Relaxed structures from a DFT study of the asymmetric 54.0° grain boundary (-2 -11 8)/(-4 -1 2) (Σ63) in fluorite CoSi2

They can include metastable forms and reference structures, such as a clean host or a free molecule. Learned potentials proposed many of the starting structures, and made any amorphous part.

A form of the boundary (164 Co and 328 Si atoms), relaxed in r2SCAN:
492
Lattice="9.9445 0 0.0024 0 19.5305 0.008 2.1163 7.7413 31.9905" pbc="T T T"
Si 2.484 14.667 0.046
Co 3.924 16.455 0.112
Si 0.359 8.482 0.174
Si 5.339 18.265 0.202
Co 1.771 10.303 0.284
Si 8.156 2.35 0.371
Co 9.598 4.154 0.404
Si 3.193 12.099 0.434
Si 1.053 5.976 0.534
Si 6.054 15.725 0.617
Co 7.463 17.553 0.739
Si 3.902 9.585 0.754
Si 8.881 19.363 0.774
Si 1.779 3.433 0.9
Co 5.336 11.39 0.878
Co 3.179 5.251 1.046
Si 6.753 13.215 1.007
Si 4.611 7.047 1.127
Si 9.587 16.805 1.236
Si 2.487 0.911 1.323
Co 1.067 18.617 1.255
Si 7.473 10.672 1.371
Si 5.31 4.519 1.518
Co 8.877 12.487 1.509
Co 6.757 6.328 1.559
Si 0.35 14.297 1.625
Si 8.182 8.145 1.729
Si 3.205 17.907 1.746
Co 4.62 19.717 1.84
Si 6.019 2.009 1.929
Si 1.054 11.742 1.948
Co 2.488 13.558 2.048
Si 8.891 5.598 2.054
Si 3.929 15.364 2.141
Co 0.345 7.409 2.235
Si 1.727 9.221 2.286
Co 8.146 1.28 2.416
Si 9.598 3.064 2.433
Si 6.734 18.988 2.37
Si 4.642 12.856 2.519
Si 2.443 6.667 2.673
Co 6.068 14.665 2.68
Co 3.873 8.506 2.801
Si 7.453 16.48 2.752
Si 0.364 20.113 2.847
Si 5.346 10.331 2.897
Co 1.789 2.4 2.96
Si 3.181 4.204 3.094
Si 6.091 7.781 3.171
Si 8.169 13.885 3.184
Si 1.11 17.532 3.266
Si 3.902 1.649 3.445
Co 7.464 9.592 3.415
Co 9.579 15.709 3.351
Si 6.816 5.161 3.512
Si 8.846 11.412 3.549
Co 5.296 3.461 3.594
Si 1.814 14.995 3.701
Co 3.237 16.805 3.794
Si 9.575 8.814 3.923
Si 4.624 18.66 3.868
Co 1.02 10.65 3.997
Si 2.469 12.474 4.025
Si 7.428 2.697 4.077
Co 8.911 4.488 4.077
Si 3.184 10.089 4.244
Si 0.32 6.331 4.251
Si 5.352 16.088 4.319
Si 8.144 19.748 4.422
Si 4.129 7.129 4.522
Co 6.745 17.906 4.498
Si 1.092 3.827 4.595
Co 4.643 11.823 4.57
Si 6.073 13.612 4.706
Si 8.906 17.305 4.74
Co 2.47 5.686 4.872
Co 0.393 19.022 4.863
Si 1.774 1.362 4.991
Co 6.14 6.54 5.119
Si 6.724 11.001 5.072
Si 4.555 4.782 5.316
Co 8.14 12.821 5.342
Si 9.625 14.572 5.339
Si 2.536 18.312 5.331
Si 7.459 8.445 5.375
Co 3.889 20.144 5.499
Si 5.296 2.421 5.635
Si 10.289 12.035 5.697
Co 1.867 13.851 5.727
Si 8.187 5.86 5.788
Si 3.286 15.75 5.817
Co 3.129 8.497 5.858
Co 9.52 7.674 6.041
Si 1.028 9.547 6.048
Si 6 19.438 6.046
Co 7.404 1.621 6.137
Si 8.849 3.471 6.076
Si 4.005 13.306 6.122
Si 4.39 10.491 6.344
Si 9.566 20.495 6.333
Si 5.288 8.043 6.514
Co 5.396 15.086 6.545
Si 6.685 16.963 6.528
Co 1.012 2.792 6.638
Si 1.638 6.933 6.577
Si 2.393 4.536 6.897
Si 7.521 14.34 6.887
Si 0.51 18.155 6.899
Si 1.144 15.554 7.016
Si 3.114 2.02 7.138
Si 6.045 5.574 7.101
Co 6.505 9.854 7.102
Si 8.107 11.514 7.237
Co 2.546 17.256 7.436
Co 4.518 3.773 7.531
Si 2.154 12.246 7.492
Si 3.757 19.169 7.508
Si 8.621 9.03 7.604
Si 6.674 3.015 7.718
Co 8.109 4.729 7.787
Co 2.704 10.096 7.782
Co 10.119 10.764 7.811
Si 8.54 17.262 7.984
Co 8.997 2.308 8.124
Si 9.616 6.57 8.069
Si 3.382 7.914 8.053
Si 4.682 16.633 8.117
Co 9.206 15.097 8.172
Si 5.449 13.897 8.435
Co 5.623 20.515 8.386
Si 9.791 19.701 8.635
Co 0.612 4.437 8.651
Co 5.602 7.679 8.716
Si 4.819 9.847 8.678
Si 10.057 13.07 8.651
Si 1.274 2.174 8.89
Si 6.41 11.732 8.95
Si 6.356 18.459 8.921
Co 1.844 6.665 9.045
Si 1.361 8.933 9.142
Co 2.107 19.539 9.13
Si 2.934 4.504 9.335
Si 6.489 5.644 9.321
Si 1.366 15.244 9.294
Si 7.787 7.774 9.615
Co 2.151 13.178 9.552
Si 7.806 14.125 9.629
Si 7.655 20.667 9.572
Si 2.767 17.436 9.727
Si 2.837 11.014 9.819
Co 8.538 11.95 9.792
Co 8.634 5.627 9.949
Co 8.415 18.5 9.894
Si 9.116 3.37 10.148
Si 4.14 6.587 10.131
Si 4.258 19.576 10.093
Si 9.276 9.894 10.229
Si 9.19 16.314 10.21
Co 4.963 17.301 10.321
Co 4.952 4.416 10.371
Si 4.213 13.072 10.352
Co 5.01 10.947 10.587
Si 5.614 21.763 10.598
Co 1.473 3.358 10.839
Si 0.773 5.551 10.815
Si 5.695 8.746 10.818
Si 5.673 15.218 10.759
Si 10.601 18.546 10.775
Si 10.651 12.021 10.894
Co 1.409 9.835 11.19
Co 1.366 16.413 11.153
Si 2.123 20.684 11.207
Si 2.103 7.659 11.321
Si 7.099 4.431 11.373
Si 7.138 10.942 11.38
Si 7.054 17.398 11.365
Si 2.141 14.248 11.53
Co 7.852 8.78 11.623
Co 7.781 15.209 11.618
Co 7.749 21.79 11.57
Si 3.547 3.324 11.871
Si 8.538 13.055 11.91
Si 8.481 19.626 11.913
Si 8.539 6.607 11.972
Si 3.56 9.83 12.001
Si 3.551 16.369 11.954
Co 4.254 20.662 12.096
Co 4.234 7.629 12.169
Co 4.303 14.21 12.278
Si 4.965 18.488 12.415
Si 9.94 21.832 12.402
Si 4.954 5.458 12.458
Si 9.945 8.743 12.601
Si 4.985 12.02 12.601
Si 9.899 15.265 12.559
Co 10.644 19.68 12.737
Co 10.68 6.578 12.827
Co 10.638 13.108 12.865
Si 1.44 4.379 13.002
Si 6.378 7.67 13.07
Si 6.411 14.18 13.149
Si 1.408 17.508 13.131
Si 6.361 20.706 13.054
Si 1.417 10.935 13.189
Co 7.083 5.509 13.369
Co 7.134 12.016 13.386
Co 7.071 18.528 13.359
Si 7.802 3.325 13.646
Si 2.836 19.645 13.625
Si 2.857 6.575 13.692
Si 7.821 9.83 13.688
Si 2.849 13.087 13.709
Si 7.795 16.355 13.656
Co 3.54 4.39 13.928
Co 3.566 17.479 13.942
Co 3.56 10.911 14.009
Si 4.253 8.714 14.25
Si 9.22 18.57 14.216
Si 4.265 21.755 14.176
Si 9.22 5.508 14.258
Si 9.238 11.99 14.291
Si 4.263 15.304 14.282
Co 9.923 16.392 14.542
Co 9.95 22.875 14.481
Co 9.934 9.821 14.604
Si 5.669 4.426 14.83
Si 5.702 10.908 14.832
Si 5.68 17.461 14.84
Si 10.653 20.714 14.798
Si 10.658 7.649 14.875
Si 10.644 14.213 14.863
Co 6.387 8.733 15.107
Co 6.392 15.288 15.143
Co 6.384 21.789 15.101
Si 7.098 6.566 15.427
Si 2.134 9.806 15.432
Si 7.099 13.103 15.42
Si 2.129 16.369 15.376
Si 7.091 19.621 15.396
Si 2.119 22.886 15.422
Co 2.846 7.637 15.734
Co 2.84 14.193 15.699
Co 2.845 20.723 15.672
Si 3.55 5.463 16.001
Si 8.507 8.728 16.02
Si 3.546 12.016 16.013
Si 8.522 15.269 15.974
Si 3.561 18.557 15.966
Si 8.519 21.822 15.986
Co 9.224 6.562 16.315
Co 9.228 13.091 16.288
Co 9.223 19.648 16.253
Si 9.949 4.399 16.565
Si 4.977 7.664 16.59
Si 9.939 10.916 16.611
Si 4.97 14.182 16.567
Si 9.934 17.479 16.555
Si 4.97 20.719 16.56
Co 5.677 11.997 16.844
Co 5.685 5.496 16.886
Co 5.681 18.552 16.88
Si 6.388 9.824 17.147
Si 1.424 13.072 17.124
Si 1.41 19.635 17.112
Si 1.415 6.571 17.189
Si 6.366 16.377 17.155
Si 6.4 22.859 17.157
Co 2.145 10.893 17.444
Co 2.134 17.464 17.383
Co 2.118 4.41 17.505
Si 7.806 11.981 17.705
Si 2.83 15.295 17.696
Si 7.816 18.571 17.737
Si 2.849 21.777 17.729
Si 7.804 5.53 17.811
Si 2.849 8.715 17.771
Co 8.502 9.806 18.045
Co 8.509 16.374 17.978
Co 8.528 22.895 18.058
Si 4.273 10.93 18.331
Si 9.22 14.198 18.277
Si 4.248 17.455 18.299
Si 9.212 20.71 18.295
Si 4.266 23.96 18.341
Si 9.232 7.64 18.362
Co 4.998 8.757 18.628
Co 4.935 15.269 18.601
Co 4.985 21.776 18.617
Si 5.658 13.105 18.838
Si 10.652 16.35 18.798
Si 5.708 6.579 18.933
Si 10.66 9.777 18.856
Si 5.691 19.615 18.917
Si 10.629 22.906 18.985
Co 1.43 14.177 19.122
Co 1.388 20.707 19.16
Co 1.424 7.605 19.25
Si 2.17 12.02 19.428
Si 7.084 15.265 19.386
Si 2.123 18.542 19.386
Si 7.115 21.827 19.528
Si 2.128 5.453 19.585
Si 7.103 8.796 19.572
Co 7.766 13.075 19.709
Co 7.835 19.656 19.818
Co 7.815 6.623 19.891
Si 8.518 10.916 20.033
Si 8.509 17.455 19.986
Si 3.529 20.678 20.015
Si 3.587 7.659 20.074
Si 3.531 14.23 20.077
Si 8.522 23.961 20.116
Co 4.319 5.495 20.416
Co 4.287 12.076 20.369
Co 4.217 18.505 20.364
Si 9.927 13.037 20.457
Si 5.015 9.887 20.622
Si 4.93 16.343 20.607
Si 4.97 22.854 20.614
Si 9.965 19.626 20.666
Si 9.945 6.601 20.78
Co 10.703 10.871 20.834
Co 10.659 17.45 20.797
Si 1.417 15.264 21.093
Co 10.595 23.927 21.148
Si 1.468 8.739 21.212
Si 6.395 12.067 21.227
Si 6.374 18.539 21.169
Si 11.295 21.734 21.171
Si 6.454 5.522 21.389
Co 7.058 16.338 21.4
Si 7.855 14.212 21.635
Co 7.117 22.869 21.616
Co 7.105 9.984 21.666
Si 2.878 10.971 21.777
Si 2.792 17.391 21.757
Si 2.952 23.915 21.839
Si 7.811 7.709 21.893
Si 7.929 20.698 21.856
Co 3.435 21.658 22.038
Co 3.654 8.785 22.093
Co 3.531 15.335 22.195
Si 9.231 16.271 22.168
Si 9.301 9.849 22.26
Si 4.414 6.618 22.415
Si 4.262 13.16 22.358
Co 9.917 14.107 22.435
Si 4.282 19.511 22.372
Si 10.703 12.041 22.693
Si 5.579 21.641 22.666
Si 9.134 22.781 22.651
Si 10.707 18.352 22.844
Co 9.961 7.746 22.857
Co 10.224 20.62 22.942
Si 5.659 15.553 23.037
Si 5.713 8.826 23.066
Si 10.794 25.111 23.097
Si 2.011 14.215 23.336
Si 7.249 17.438 23.309
Co 6.466 19.606 23.271
Co 11.456 22.848 23.336
Si 2.278 7.584 23.352
Co 6.446 6.77 23.601
Si 6.62 13.388 23.552
Co 2.863 12.188 23.814
Si 7.387 10.652 23.87
Si 8.687 19.371 23.934
Si 2.452 20.715 23.918
Co 3.071 24.976 23.862
Si 3.529 10.022 24.003
Co 1.949 16.521 24.176
Co 9.364 17.189 24.204
Co 3.96 22.556 24.2
Si 5.395 24.27 24.268
Si 3.447 18.255 24.383
Si 8.311 8.116 24.479
Si 9.915 15.039 24.495
Co 7.551 23.512 24.456
Co 9.522 10.029 24.551
Si 3.961 15.771 24.75
Si 8.954 25.265 24.849
Co 5.563 17.431 24.885
Si 6.024 21.711 24.886
Si 10.924 11.731 24.97
Si 11.558 9.13 25.088
Si 4.548 12.945 25.1
Si 9.675 22.749 25.09
Co 11.057 24.493 25.349
Co 6.672 12.199 25.442
Si 10.431 20.351 25.41
Si 5.384 10.322 25.459
Si 6.781 19.242 25.473
Si 7.679 16.794 25.643
Si 2.502 6.79 25.654
Co 4.665 25.664 25.85
Si 6.069 7.847 25.941
Si 8.063 13.979 25.865
Si 11.041 17.738 25.939
Co 2.549 19.611 25.946
Si 3.22 23.814 25.911
Co 8.939 18.788 26.129
Si 8.783 11.535 26.17
Si 3.881 21.425 26.199
Co 10.201 13.434 26.26
Si 1.779 15.25 26.29
Si 6.773 24.864 26.352
Co 8.179 7.141 26.488
Si 2.444 12.712 26.648
Co 3.929 14.464 26.644
Si 4.609 18.84 26.612
Si 9.532 8.973 26.656
Si 7.514 22.503 26.671
Si 5.345 16.284 26.915
Co 5.928 20.745 26.868
Si 10.295 25.923 26.996
Co 11.676 8.263 27.124
Co 9.599 21.599 27.115
Si 3.163 9.98 27.247
Si 5.995 13.673 27.281
Co 7.426 15.462 27.416
Si 10.976 23.457 27.391
Co 5.323 9.379 27.489
Si 7.939 20.156 27.465
Si 3.924 7.537 27.565
Si 6.716 11.197 27.668
Si 8.884 17.196 27.742
Si 11.749 20.954 27.736
Co 3.158 22.797 27.91
Si 4.64 24.587 27.91
Si 9.6 14.811 27.961
Co 11.048 16.635 27.99
Si 7.445 8.625 28.119
Si 2.493 18.471 28.063
Co 8.832 10.48 28.192
Si 10.255 12.29 28.285
Si 3.222 15.873 28.438
Co 6.772 23.824 28.393
Si 5.253 22.124 28.475
Si 8.166 25.636 28.542
Co 2.49 11.576 28.636
Co 4.605 17.692 28.572
Si 10.959 9.753 28.721
Si 3.9 13.4 28.803
Si 5.977 19.504 28.815
Si 8.887 23.081 28.893
Co 10.28 24.885 29.027
Si 11.705 7.172 29.14
Si 6.722 16.954 29.089
Si 4.615 10.805 29.235
Co 8.195 18.779 29.186
Co 6 12.62 29.307
Si 9.625 20.618 29.314
Si 7.426 14.429 29.468
Si 5.334 8.297 29.617
Si 2.471 24.221 29.554
Co 3.923 26.005 29.571
Si 10.341 18.064 29.701
Si 8.14 11.921 29.846
Co 11.724 19.876 29.752
Co 9.58 13.727 29.939
Si 3.178 21.687 29.932
Si 11.014 15.543 30.039
Co 7.449 7.568 30.147
Si 6.049 25.276 30.058
Si 8.863 9.378 30.241
Si 3.887 19.14 30.258
Si 11.718 12.987 30.361
Co 5.311 20.957 30.428
Co 3.192 14.798 30.478
Si 6.759 22.766 30.469
Si 4.596 16.613 30.615
Co 11.001 8.667 30.732
Si 9.581 26.374 30.663
Si 2.481 10.48 30.751
Si 7.458 20.238 30.86
Co 8.89 22.034 30.941
Si 5.316 14.07 30.98
Co 6.732 15.895 31.109
Si 10.29 23.852 31.087
Si 3.188 7.922 31.213
Co 4.606 9.732 31.248
Si 8.166 17.7 31.233
Si 6.014 11.56 31.37
Si 11.016 21.309 31.452
Si 8.876 15.186 31.553
Co 2.47 23.131 31.583
Si 3.913 24.935 31.616
Co 10.297 16.982 31.703
Si 6.73 9.02 31.785
Si 11.709 18.803 31.813
Co 8.145 10.83 31.875
Si 9.585 12.618 31.941

A form of the boundary (154 Co and 308 Si atoms), relaxed in r2SCAN:
462
Lattice="9.9445 0 -0.0074 0 19.5305 0.0073 0.4344 4.6116 30.0691" pbc="T T T"
Si 6.404 1.779 0.04
Si 1.416 11.575 0.074
Co 7.824 3.588 0.171
Si 9.229 5.411 0.333
Si 4.253 15.216 0.336
Si 2.135 9.04 0.447
Si 7.131 18.807 0.425
Co 5.67 17.018 0.478
Co 3.551 10.854 0.551
Si 9.947 2.866 0.727
Si 4.971 12.665 0.712
Co 1.414 4.686 0.761
Si 2.83 6.502 0.831
Si 7.808 16.275 0.891
Co 9.252 18.08 0.944
Si 0.712 0.373 1.102
Si 5.679 10.145 1.059
Si 3.552 3.947 1.198
Co 7.1 11.947 1.207
Co 4.974 5.763 1.288
Si 8.504 13.764 1.276
Si 6.395 7.576 1.441
Si 1.432 17.37 1.475
Si 4.285 1.448 1.581
Si 9.224 11.21 1.65
Co 2.843 19.187 1.649
Co 0.706 13.05 1.683
Si 7.109 5.06 1.783
Si 2.136 14.845 1.848
Co 8.515 6.882 1.963
Si 9.917 8.696 2.042
Co 6.408 0.683 2.072
Si 4.963 18.421 2.141
Si 7.844 2.497 2.197
Si 2.842 12.323 2.162
Si 0.705 6.14 2.413
Co 4.273 14.128 2.362
Co 2.102 7.962 2.474
Si 3.555 9.745 2.548
Si 5.665 15.956 2.53
Si 8.534 19.507 2.612
Co 9.96 1.786 2.819
Si 1.398 3.638 2.799
Si 4.249 7.275 2.855
Si 6.389 13.378 2.854
Si 9.244 16.984 2.943
Co 7.798 15.209 2.967
Co 5.692 9.045 3.063
Co 3.523 2.853 3.236
Si 7.068 10.87 3.232
Si 2.124 1.046 3.33
Si 4.983 4.655 3.276
Si 9.944 14.467 3.336
Si 5.701 2.219 3.64
Si 7.793 8.304 3.618
Si 0.704 11.894 3.639
Co 1.506 16.305 3.553
Co 9.187 10.118 3.734
Si 2.892 18.153 3.662
Co 7.175 3.989 3.804
Si 8.542 5.836 3.982
Si 3.593 15.483 4.039
Si 1.397 9.408 4.12
Co 2.844 11.2 4.131
Si 6.393 19.151 4.116
Si 4.249 13.025 4.365
Co 4.915 17.35 4.371
Si 9.305 3.254 4.457
Co 0.699 5.101 4.49
Si 2.05 6.964 4.542
Co 8.529 18.391 4.644
Si 4.919 10.439 4.705
Si 7.066 16.587 4.655
Si 2.825 4.334 4.818
Co 4.205 6.172 4.804
Si 9.988 0.748 4.85
Co 6.321 12.279 4.939
Si 0.683 17.769 4.946
Si 7.756 14.065 4.968
Si 5.632 7.953 5.057
Si 3.572 1.802 5.299
Si 6.363 5.502 5.258
Co 9.938 13.265 5.286
Si 8.46 11.533 5.377
Si 1.341 15.098 5.458
Co 5.774 1.248 5.61
Co 2.116 19.427 5.582
Co 7.77 7.241 5.744
Si 2.136 12.62 5.669
Si 9.137 9.131 5.808
Si 7.258 3.012 5.86
Co 2.783 16.948 5.912
Si 4.43 18.987 5.976
Si 9.938 6.563 6.127
Co 3.424 14.404 6.135
Si 7.797 19.994 6.078
Co 1.296 8.474 6.239
Si 2.769 10.228 6.178
Si 5.008 16.082 6.285
Si 0.806 4.115 6.548
Si 8.863 17.005 6.492
Si 3.467 7.498 6.562
Si 5.57 13.648 6.606
Co 9.35 2.093 6.701
Si 4.367 5.089 6.705
Co 4.86 9.33 6.682
Co 7.083 15.466 6.766
Co 2.928 3.308 6.869
Si 6.282 11.18 6.876
Si 9.3 14.607 6.946
Si 1.634 1.514 7.145
Si 5.228 2.676 7.218
Si 6.955 8.752 7.166
Co 6.541 4.721 7.337
Si 0.294 12.136 7.271
Si 1.147 18.198 7.288
Co 8.379 10.697 7.665
Co 6.203 19.674 7.716
Si 8.548 3.917 7.926
Si 8.008 6.43 7.901
Co 2.601 12.213 7.917
Si 2.167 14.402 7.979
Si 7.159 17.649 7.992
Co 3.138 18.772 7.985
Si 1.555 7.368 8.171
Co 0.131 5.6 8.269
Co 2.904 5.603 8.293
Si 3.595 16.548 8.294
Si 0.165 9.308 8.408
Si 3.677 10.095 8.427
Si 8.482 19.777 8.407
Si 8.444 12.889 8.597
Co 9.414 17.699 8.635
Si 4.956 12.248 8.774
Si 3.713 3.565 8.875
Co 5.97 10.024 8.925
Si 9.919 2.161 8.97
Si 5.199 5.55 9.001
Si 10.062 15.495 9.066
Co 5.784 16.341 9.097
Si 5.043 18.507 9.157
Co 5.833 3.28 9.364
Si 6.573 14.273 9.363
Si 6.656 7.865 9.529
Si 1.57 11.085 9.547
Co 2.129 2.208 9.574
Si 1.524 4.423 9.622
Si 1.59 17.625 9.618
Si 6.513 20.683 9.713
Co 2.216 8.945 9.772
Co 2.278 15.47 9.848
Co 8.932 7.665 9.905
Si 8.079 9.944 9.935
Si 2.983 13.254 10.09
Si 7.945 16.432 10.114
Si 2.986 19.67 10.131
Si 7.927 3.252 10.207
Si 3.069 6.788 10.187
Co 8.688 14.237 10.412
Co 8.671 20.667 10.505
Si 9.525 5.591 10.614
Si 4.452 8.932 10.566
Si 4.412 15.358 10.706
Si 4.399 2.194 10.784
Si 9.451 12.16 10.809
Co 5.164 13.174 10.829
Si 9.402 18.547 10.787
Co 5.257 6.793 10.869
Si 5.923 11.012 11.106
Co 5.072 19.586 11.123
Si 5.905 4.535 11.286
Si 0.944 7.709 11.256
Si 0.885 14.319 11.321
Si 5.829 17.412 11.289
Si 0.878 20.722 11.292
Co 1.616 12.134 11.523
Co 1.679 5.539 11.606
Co 1.598 18.593 11.635
Si 7.416 6.689 11.708
Si 2.318 3.35 11.827
Si 2.347 9.961 11.834
Si 7.251 13.153 11.877
Si 2.297 16.425 11.938
Si 7.233 19.609 11.929
Co 8.094 4.524 12.027
Co 8.05 10.928 12.004
Si 8.794 8.788 12.239
Co 7.949 17.437 12.16
Si 3.832 5.619 12.387
Si 3.759 12.123 12.397
Si 8.719 2.3 12.475
Si 8.688 15.294 12.466
Co 4.507 9.96 12.599
Si 3.689 18.533 12.553
Co 4.452 3.413 12.686
Co 4.431 16.372 12.774
Si 0.234 4.481 13.018
Si 5.215 7.788 12.959
Si 0.218 11.007 13.02
Si 5.162 14.209 12.974
Si 10.092 17.483 13.042
Si 5.151 20.755 13.099
Co 0.926 8.835 13.225
Co 0.92 2.307 13.281
Co 0.875 15.331 13.347
Si 6.619 3.415 13.524
Si 6.617 9.937 13.535
Si 1.666 6.685 13.586
Si 1.618 13.173 13.602
Si 6.557 16.368 13.646
Si 1.599 19.668 13.649
Co 7.384 7.76 13.734
Co 7.274 14.195 13.916
Co 7.29 20.763 13.904
Si 8.062 5.582 14.095
Si 3.083 8.872 14.109
Si 8.026 12.031 14.113
Si 3.049 2.304 14.161
Si 7.974 18.559 14.201
Si 3.002 15.327 14.255
Co 3.81 6.697 14.407
Co 3.746 13.162 14.459
Co 3.721 19.658 14.535
Si 4.484 4.509 14.713
Si 9.477 7.75 14.695
Si 4.502 11 14.687
Si 9.404 14.246 14.797
Si 4.404 17.462 14.831
Si 9.429 20.752 14.754
Co 0.241 5.582 15.01
Co 10.151 12.077 15.026
Co 10.115 18.571 15.058
Si 5.953 6.691 15.237
Si 0.927 3.401 15.314
Si 0.952 9.908 15.271
Si 5.855 13.154 15.381
Si 0.88 16.404 15.372
Si 5.872 19.645 15.354
Co 6.635 4.496 15.533
Co 6.61 10.992 15.609
Co 6.547 17.457 15.661
Si 7.355 8.827 15.813
Si 2.383 5.595 15.866
Si 7.307 21.849 15.907
Si 2.331 12.123 15.954
Si 7.273 15.281 15.959
Si 2.294 18.572 15.973
Co 3.066 3.39 16.164
Co 3.083 9.958 16.152
Co 2.972 16.394 16.333
Si 8.758 4.485 16.418
Si 3.799 7.786 16.422
Si 8.738 10.98 16.465
Si 3.739 14.217 16.532
Si 8.691 17.469 16.481
Si 3.738 20.738 16.543
Co 9.482 8.822 16.721
Co 9.43 15.319 16.843
Co 9.437 21.847 16.787
Si 5.206 3.398 16.969
Si 0.264 6.67 17.026
Si 10.139 13.146 17.048
Si 5.195 9.944 17.094
Si 5.141 16.365 17.108
Si 10.122 19.672 17.05
Co 5.926 7.781 17.294
Co 5.905 20.74 17.382
Si 6.667 5.62 17.514
Co 5.85 14.193 17.468
Si 1.668 8.86 17.601
Si 1.637 21.853 17.593
Si 6.597 12.031 17.671
Si 6.524 18.534 17.681
Si 1.562 15.366 17.829
Co 2.407 6.716 17.908
Co 2.263 19.629 18.041
Si 3.124 4.545 18.139
Si 8.06 7.728 18.129
Co 2.307 13.225 18.063
Si 3.106 11 18.191
Si 8.01 14.192 18.234
Si 8.039 20.803 18.241
Co 8.758 5.561 18.433
Si 2.94 17.464 18.36
Co 8.74 12.019 18.545
Co 8.677 18.615 18.462
Si 9.472 9.835 18.747
Si 9.478 3.432 18.775
Si 4.527 6.741 18.778
Si 9.413 16.444 18.812
Si 4.452 19.619 18.781
Co 5.285 4.568 18.944
Si 4.433 13.142 18.961
Co 5.192 10.979 19.238
Co 5.1 17.36 19.198
Si 0.954 5.607 19.28
Si 0.905 11.993 19.259
Si 5.957 21.96 19.283
Si 5.945 8.795 19.362
Si 5.904 15.221 19.502
Si 0.831 18.562 19.454
Co 1.685 3.486 19.562
Co 1.669 9.917 19.656
Si 7.371 4.484 19.936
Si 7.287 17.366 19.881
Si 2.43 20.902 19.861
Si 2.412 7.722 19.954
Si 7.373 10.899 19.978
Si 2.278 14.209 20.132
Co 8.078 8.684 20.22
Co 1.425 16.488 20.163
Co 8.141 15.209 20.296
Si 3.844 3.47 20.355
Si 8.766 6.528 20.45
Si 8.833 19.73 20.445
Si 8.787 13.068 20.521
Si 3.7 16.288 20.538
Co 8.227 21.946 20.494
Si 3.784 9.88 20.705
Co 4.524 20.874 20.704
Si 5.313 5.647 20.91
Co 4.572 7.812 20.971
Si 10.239 8.658 20.994
Co 4.387 14.13 21.142
Si 5.158 18.603 21.066
Si 0.438 21.993 21.098
Si 6.643 20.588 21.192
Si 5.4 11.906 21.293
Co 0.943 6.454 21.433
Si 1.913 11.264 21.471
Si 6.68 14.058 21.64
Si 1.875 4.376 21.661
Si 10.192 14.845 21.66
Si 6.762 7.606 21.773
Co 7.453 18.55 21.774
Co 10.226 18.553 21.799
Si 8.801 16.786 21.897
Co 7.219 5.382 22.083
Si 3.198 6.504 22.076
Si 8.19 9.751 22.089
Si 1.808 20.236 22.142
Co 7.755 11.941 22.151
Si 2.349 17.723 22.166
Co 4.154 4.48 22.352
Co 1.977 13.457 22.402
Co 3.815 19.433 22.73
Si 9.209 5.955 22.78
Si 10.063 12.018 22.797
Si 5.129 21.478 22.849
Si 3.402 15.401 22.902
Si 8.723 22.64 22.923
Si 1.056 9.546 23.122
Si 4.075 12.973 23.191
Co 7.428 20.845 23.198
Co 3.274 8.687 23.301
Co 5.497 14.823 23.386
Si 5.99 19.064 23.363
Co 1.007 22.06 23.366
Si 4.786 10.505 23.461
Si 6.889 16.656 23.506
Si 9.55 20.039 23.52
Si 1.494 7.148 23.575
Si 5.348 8.071 23.783
Co 9.06 15.679 23.828
Co 6.932 9.749 23.933
Si 7.588 13.926 23.89
Si 0.418 17.59 23.94
Si 2.559 4.159 23.99
Si 5.927 5.166 24.091
Co 7.573 7.205 24.156
Si 3.099 21.141 24.208
Si 1.219 15.022 24.259
Co 2.587 16.913 24.324
Si 8.221 11.533 24.399
Co 8.24 4.726 24.486
Co 4.583 22.906 24.457
Si 9.015 9.055 24.61
Si 1.896 12.62 24.691
Co 0.419 10.888 24.782
Si 3.994 18.651 24.809
Si 6.785 22.351 24.769
Si 4.725 16.2 25.011
Si 9.673 6.385 25.122
Si 2.601 10.088 25.1
Co 4.035 11.875 25.128
Si 0.368 3.875 25.21
Si 7.531 19.82 25.25
Co 6.151 17.981 25.263
Co 1.828 5.763 25.423
Si 3.29 7.566 25.413
Si 5.437 13.714 25.363
Si 8.306 17.189 25.525
Co 9.657 19.053 25.578
Si 1.051 20.899 25.611
Co 5.442 6.803 25.697
Si 6.108 11.129 25.703
Co 7.512 12.953 25.937
Si 8.96 14.745 25.947
Si 3.964 5.002 25.952
Si 6.763 8.671 26.028
Si 1.815 18.318 26.086
Co 1.17 14.035 26.334
Co 3.182 20.165 26.264
Si 7.464 6 26.406
Si 9.653 12.259 26.429
Si 2.563 15.849 26.45
Si 4.655 21.934 26.428
Co 8.85 7.848 26.514
Si 0.412 9.686 26.732
Si 8.233 23.107 26.738
Si 3.288 13.283 26.836
Si 5.374 19.499 26.792
Co 6.833 21.301 26.831
Co 4.664 15.109 27.005
Si 1.113 7.169 27.124
Co 2.558 8.944 27.101
Si 3.967 10.775 27.214
Si 6.108 16.878 27.212
Co 0.396 22.368 27.249
Si 8.958 20.516 27.269
Si 1.822 4.647 27.455
Si 4.691 8.197 27.537
Si 6.802 14.408 27.519
Co 8.254 16.191 27.594
Co 6.083 10.025 27.706
Si 9.652 18.013 27.655
Si 5.393 5.733 27.927
Si 7.515 11.831 27.906
Si 2.513 21.657 27.871
Si 0.44 15.457 28.026
Co 3.948 23.471 27.996
Co 1.841 17.271 28.105
Si 8.221 9.309 28.219
Si 3.247 19.093 28.285
Co 7.513 4.967 28.418
Co 9.651 11.103 28.385
Si 1.132 12.944 28.418
Si 6.072 22.706 28.487
Si 8.924 6.783 28.593
Si 3.962 16.578 28.627
Si 1.852 10.389 28.792
Co 5.383 18.39 28.78
Co 3.257 12.207 28.861
Si 6.805 20.206 28.87
Si 4.677 14.008 29.008
Si 9.644 23.781 28.966
Co 1.105 6.073 29.124
Si 2.548 7.879 29.176
Si 7.527 17.651 29.237
Co 8.942 19.467 29.307
Si 10.354 21.287 29.333
Si 5.385 11.488 29.355
Co 6.806 13.299 29.517
Si 3.226 5.346 29.643
Co 4.687 7.135 29.59
Si 8.222 15.114 29.62
Si 6.104 8.937 29.731
Si 1.128 18.742 29.735
Co 2.532 20.566 29.897
Si 8.94 12.579 29.994
Si 3.952 22.375 30.028
Co 0.434 14.377 30.069
